Relaxed crystal structures

Be3Se2S (Cmc21), relaxed in HSE06:
{"group": "Cmc2_1", "cell": {"a": 10.68, "b": 6.165, "c": 5.868}, "sites": [["Be", "8b", 0.1601, 0.1736, 0], ["Be", "4a", 0, 0.3458, 0.483], ["Se", "8b", 0.1649, 0.1682, 0.6206], ["S", "4a", 0, 0.3375, 0.1195]]}

Be3SeS2 (Cmc21), relaxed in HSE06:
{"group": "Cmc2_1", "cell": {"a": 10.473, "b": 6.045, "c": 5.754}, "sites": [["Be", "8b", 0.1732, 0.1604, 0], ["Be", "4a", 0, 0.3196, 0.5174], ["S", "8b", 0.1685, 0.1646, 0.6313], ["Se", "4a", 0, 0.3301, 0.1325]]}

ZnAl2As2S (Cmc21), relaxed in HSE06:
{"group": "Cmc2_1", "cell": {"a": 11.795, "b": 6.846, "c": 6.511}, "sites": [["Al", "8b", 0.1643, 0.1693, 0], ["Zn", "4a", 0, 0.331, 0.4871], ["As", "8b", 0.1666, 0.1658, 0.6251], ["S", "4a", 0, 0.3306, 0.1104]]}

MgAl2As2S (Cmc21), relaxed in HSE06:
{"group": "Cmc2_1", "cell": {"a": 11.941, "b": 6.978, "c": 6.598}, "sites": [["Al", "8b", 0.1679, 0.1655, 0], ["Mg", "4a", 0, 0.3389, 0.4799], ["As", "8b", 0.1711, 0.1607, 0.63], ["S", "4a", 0, 0.3179, 0.0993]]}

Be2AlAsSe2 (Cmc21), relaxed in HSE06:
{"group": "Cmc2_1", "cell": {"a": 11.301, "b": 6.501, "c": 6.189}, "sites": [["Be", "8b", 0.1677, 0.1646, 0], ["Al", "4a", 0, 0.3372, 0.4981], ["Se", "8b", 0.1766, 0.1587, 0.6325], ["As", "4a", 0, 0.3077, 0.1099]]}

GaAl2As3 (Cmc21), relaxed in HSE06:
{"group": "Cmc2_1", "cell": {"a": 12.025, "b": 6.94, "c": 6.597}, "sites": [["Al", "8b", 0.1668, 0.1665, 0], ["Ga", "4a", 0, 0.3336, 0.4993], ["As", "8b", 0.1667, 0.1667, 0.626], ["As", "4a", 0, 0.3329, 0.1249]]}

Be2BAsSe2 (Cmc21), relaxed in HSE06:
{"group": "Cmc2_1", "cell": {"a": 10.646, "b": 6.153, "c": 5.826}, "sites": [["Be", "8b", 0.163, 0.1693, 0], ["B", "4a", 0, 0.3455, 0.5018], ["Se", "8b", 0.1584, 0.1771, 0.6175], ["As", "4a", 0, 0.3468, 0.1418]]}

BeS (Cmc21), relaxed in HSE06:
{"group": "Cmc2_1", "cell": {"a": 10.351, "b": 5.985, "c": 5.867}, "sites": [["Be", "8b", 0.1726, 0.1623, 0], ["Be", "4a", 0, 0.3404, 0.6901], ["S", "8b", 0.1721, 0.1592, 0.6366], ["S", "4a", 0, 0.3402, 0.0538]]}

Be3SeS2 (Imm2), relaxed in HSE06:
{"group": "Imm2", "cell": {"a": 10.504, "b": 3.502, "c": 4.946}, "sites": [["Se", "2a", 0, 0, 0], ["S", "4c", 0.332, 0, 0.0002], ["Be", "2b", 0, 0.5, 0.268], ["Be", "4c", 0.1731, 0, 0.7416]]}
